Relaxed structures: Mg2BC2

In Mg2BC2, every Mg atom was replaced by Zn, Ag, In or Hg. Each began in the structure of Mg2BC2, and the atoms and the lattice relaxed within its symmetry.

Mg2BC2 (I4/mmm), relaxed in optB86b-vdW (VASP):
{"group": "I4/mmm", "cell": {"a": 3.242, "c": 10.949}, "sites": [["B", "2a", 0, 0, 0], ["C", "4e", 0, 0, 0.1314], ["Mg", "4e", 0, 0, 0.3395]]}

Mg2BC2 (I4/mmm), relaxed in MS-B86bl (VASP):
{"group": "I4/mmm", "cell": {"a": 3.271, "c": 10.989}, "sites": [["B", "2a", 0, 0, 0], ["C", "4e", 0, 0, 0.131], ["Mg", "4e", 0, 0, 0.3392]]}

Mg2BC2 (I4/mmm), relaxed in HSE12 (our DFT code):
{"group": "I4/mmm", "cell": {"a": 3.245, "c": 10.887}, "sites": [["B", "2a", 0, 0, 0], ["C", "4e", 0, 0, 0.131], ["Mg", "4e", 0, 0, 0.3389]]}

Mg2BC2 (I4/mmm), relaxed in optB88-vdW (CP2K):
{"group": "I4/mmm", "cell": {"a": 3.276, "c": 10.93}, "sites": [["B", "2a", 0, 0, 0], ["C", "4e", 0, 0, 0.1308], ["Mg", "4e", 0, 0, 0.3395]]}

Zn2BC2 (I4/mmm), relaxed in optB86b-vdW (VASP):
{"group": "I4/mmm", "cell": {"a": 3.146, "c": 10.796}, "sites": [["B", "2a", 0, 0, 0], ["C", "4e", 0, 0, 0.1329], ["Zn", "4e", 0, 0, 0.3332]]}

Zn2BC2 (I4/mmm), relaxed in r2SCAN (GPAW):
{"group": "I4/mmm", "cell": {"a": 3.135, "c": 10.738}, "sites": [["B", "2a", 0, 0, 0], ["C", "4e", 0, 0, 0.133], ["Zn", "4e", 0, 0, 0.3331]]}

Zn2BC2 (I4/mmm), relaxed in MS-B86bl (VASP):
{"group": "I4/mmm", "cell": {"a": 3.155, "c": 10.808}, "sites": [["B", "2a", 0, 0, 0], ["C", "4e", 0, 0, 0.1329], ["Zn", "4e", 0, 0, 0.3335]]}

Zn2BC2 (I4/mmm), relaxed in HSE12 (our DFT code):
{"group": "I4/mmm", "cell": {"a": 3.151, "c": 10.754}, "sites": [["B", "2a", 0, 0, 0], ["C", "4e", 0, 0, 0.1324], ["Zn", "4e", 0, 0, 0.3329]]}

Zn2BC2 (I4/mmm), relaxed in HSE06 (our DFT code):
{"group": "I4/mmm", "cell": {"a": 3.154, "c": 10.767}, "sites": [["B", "2a", 0, 0, 0], ["C", "4e", 0, 0, 0.1325], ["Zn", "4e", 0, 0, 0.333]]}

Zn2BC2 (I4/mmm), relaxed in optB88-vdW (CP2K):
{"group": "I4/mmm", "cell": {"a": 3.181, "c": 10.81}, "sites": [["B", "2a", 0, 0, 0], ["C", "4e", 0, 0, 0.1323], ["Zn", "4e", 0, 0, 0.3346]]}

Ag2BC2 (I4/mmm), relaxed in optB86b-vdW (VASP):
{"group": "I4/mmm", "cell": {"a": 3.116, "c": 12.834}, "sites": [["Ag", "4e", 0, 0, 0.3487], ["B", "2a", 0, 0, 0], ["C", "4e", 0, 0, 0.1134]]}

Ag2BC2 (I4/mmm), relaxed in r2SCAN (GPAW):
{"group": "I4/mmm", "cell": {"a": 3.129, "c": 12.993}, "sites": [["Ag", "4e", 0, 0, 0.3529], ["B", "2a", 0, 0, 0], ["C", "4e", 0, 0, 0.1116]]}

Ag2BC2 (I4/mmm), relaxed in MS-B86bl (VASP):
{"group": "I4/mmm", "cell": {"a": 3.123, "c": 13.417}, "sites": [["Ag", "4e", 0, 0, 0.3597], ["B", "2a", 0, 0, 0], ["C", "4e", 0, 0, 0.1089]]}

Ag2BC2 (I4/mmm), relaxed in HSE12 (our DFT code):
{"group": "I4/mmm", "cell": {"a": 3.112, "c": 13.234}, "sites": [["Ag", "4e", 0, 0, 0.359], ["B", "2a", 0, 0, 0], ["C", "4e", 0, 0, 0.1095]]}

Ag2BC2 (I4/mmm), relaxed in HSE06 (our DFT code):
{"group": "I4/mmm", "cell": {"a": 3.113, "c": 13.309}, "sites": [["Ag", "4e", 0, 0, 0.3593], ["B", "2a", 0, 0, 0], ["C", "4e", 0, 0, 0.109]]}

Ag2BC2 (I4/mmm), relaxed in optB88-vdW (CP2K):
{"group": "I4/mmm", "cell": {"a": 3.17, "c": 12.958}, "sites": [["Ag", "4e", 0, 0, 0.3499], ["B", "2a", 0, 0, 0], ["C", "4e", 0, 0, 0.1118]]}

In2BC2 (I4/mmm), relaxed in optB86b-vdW (VASP):
{"group": "I4/mmm", "cell": {"a": 3.584, "c": 10.608}, "sites": [["B", "2a", 0, 0, 0], ["C", "4e", 0, 0, 0.1366], ["In", "4e", 0, 0, 0.3538]]}

In2BC2 (I4/mmm), relaxed in r2SCAN (GPAW):
{"group": "I4/mmm", "cell": {"a": 3.574, "c": 10.549}, "sites": [["B", "2a", 0, 0, 0], ["C", "4e", 0, 0, 0.1367], ["In", "4e", 0, 0, 0.354]]}

In2BC2 (I4/mmm), relaxed in MS-B86bl (VASP):
{"group": "I4/mmm", "cell": {"a": 3.589, "c": 10.611}, "sites": [["B", "2a", 0, 0, 0], ["C", "4e", 0, 0, 0.1368], ["In", "4e", 0, 0, 0.3542]]}

In2BC2 (I4/mmm), relaxed in HSE12 (our DFT code):
{"group": "I4/mmm", "cell": {"a": 3.554, "c": 10.514}, "sites": [["B", "2a", 0, 0, 0], ["C", "4e", 0, 0, 0.1369], ["In", "4e", 0, 0, 0.3538]]}

In2BC2 (I4/mmm), relaxed in HSE06 (our DFT code):
{"group": "I4/mmm", "cell": {"a": 3.562, "c": 10.537}, "sites": [["B", "2a", 0, 0, 0], ["C", "4e", 0, 0, 0.1368], ["In", "4e", 0, 0, 0.3538]]}

In2BC2 (I4/mmm), relaxed in optB88-vdW (CP2K):
{"group": "I4/mmm", "cell": {"a": 3.629, "c": 10.671}, "sites": [["B", "2a", 0, 0, 0], ["C", "4e", 0, 0, 0.1354], ["In", "4e", 0, 0, 0.3535]]}

Hg2BC2 (I4/mmm), unstable to distortion according to a learned potential, relaxed in optB86b-vdW (VASP):
{"group": "I4/mmm", "cell": {"a": 3.451, "c": 11.797}, "sites": [["B", "2a", 0, 0, 0], ["C", "4e", 0, 0, 0.1233], ["Hg", "4e", 0, 0, 0.352]]}

Hg2BC2 (I4/mmm), unstable to distortion according to a learned potential, relaxed in r2SCAN (GPAW):
{"group": "I4/mmm", "cell": {"a": 3.444, "c": 11.871}, "sites": [["B", "2a", 0, 0, 0], ["C", "4e", 0, 0, 0.1221], ["Hg", "4e", 0, 0, 0.3524]]}

Hg2BC2 (I4/mmm), unstable to distortion according to a learned potential, relaxed in MS-B86bl (VASP):
{"group": "I4/mmm", "cell": {"a": 3.446, "c": 11.937}, "sites": [["B", "2a", 0, 0, 0], ["C", "4e", 0, 0, 0.1225], ["Hg", "4e", 0, 0, 0.3561]]}

Hg2BC2 (I4/mmm), unstable to distortion according to a learned potential, relaxed in HSE12 (our DFT code):
{"group": "I4/mmm", "cell": {"a": 3.418, "c": 11.789}, "sites": [["B", "2a", 0, 0, 0], ["C", "4e", 0, 0, 0.1226], ["Hg", "4e", 0, 0, 0.3524]]}

Hg2BC2 (I4/mmm), unstable to distortion according to a learned potential, relaxed in HSE06 (our DFT code):
{"group": "I4/mmm", "cell": {"a": 3.42, "c": 11.819}, "sites": [["B", "2a", 0, 0, 0], ["C", "4e", 0, 0, 0.1225], ["Hg", "4e", 0, 0, 0.3525]]}

Hg2BC2 (I4/mmm), unstable to distortion according to a learned potential, relaxed in optB88-vdW (CP2K):
{"group": "I4/mmm", "cell": {"a": 3.495, "c": 11.901}, "sites": [["B", "2a", 0, 0, 0], ["C", "4e", 0, 0, 0.1218], ["Hg", "4e", 0, 0, 0.3527]]}

Ag2BC2 (I4/mmm), held on the lattice of Mg2BC2, relaxed in PBEsol (our DFT code):
{"group": "I4/mmm", "cell": {"a": 3.234, "c": 10.93}, "sites": [["Ag", "4e", 0, 0, 0.3473], ["B", "2a", 0, 0, 0], ["C", "4e", 0, 0, 0.1319]]}

Ag2BC2 (I4/mmm), held on the lattice of Mg2BC2, relaxed in optB86b-vdW (VASP):
{"group": "I4/mmm", "cell": {"a": 3.242, "c": 10.949}, "sites": [["Ag", "4e", 0, 0, 0.3484], ["B", "2a", 0, 0, 0], ["C", "4e", 0, 0, 0.1314]]}

Ag2BC2 (I4/mmm), held on the lattice of Mg2BC2, relaxed in r2SCAN (GPAW):
{"group": "I4/mmm", "cell": {"a": 3.246, "c": 10.929}, "sites": [["Ag", "4e", 0, 0, 0.3496], ["B", "2a", 0, 0, 0], ["C", "4e", 0, 0, 0.1308]]}

Ag2BC2 (I4/mmm), held on the lattice of Mg2BC2, relaxed in MS-B86bl (VASP):
{"group": "I4/mmm", "cell": {"a": 3.271, "c": 10.989}, "sites": [["Ag", "4e", 0, 0, 0.3499], ["B", "2a", 0, 0, 0], ["C", "4e", 0, 0, 0.1313]]}

Ag2BC2 (I4/mmm), held on the lattice of Mg2BC2, relaxed in HSE12 (our DFT code):
{"group": "I4/mmm", "cell": {"a": 3.245, "c": 10.888}, "sites": [["Ag", "4e", 0, 0, 0.3525], ["B", "2a", 0, 0, 0], ["C", "4e", 0, 0, 0.1308]]}

Ag2BC2 (I4/mmm), held on the lattice of Mg2BC2, relaxed in HSE06 (our DFT code):
{"group": "I4/mmm", "cell": {"a": 3.248, "c": 10.901}, "sites": [["Ag", "4e", 0, 0, 0.3521], ["B", "2a", 0, 0, 0], ["C", "4e", 0, 0, 0.1309]]}

Ag2BC2 (I4/mmm), held on the lattice of Mg2BC2, relaxed in optB88-vdW (CP2K):
{"group": "I4/mmm", "cell": {"a": 3.277, "c": 10.927}, "sites": [["Ag", "4e", 0, 0, 0.35], ["B", "2a", 0, 0, 0], ["C", "4e", 0, 0, 0.1306]]}
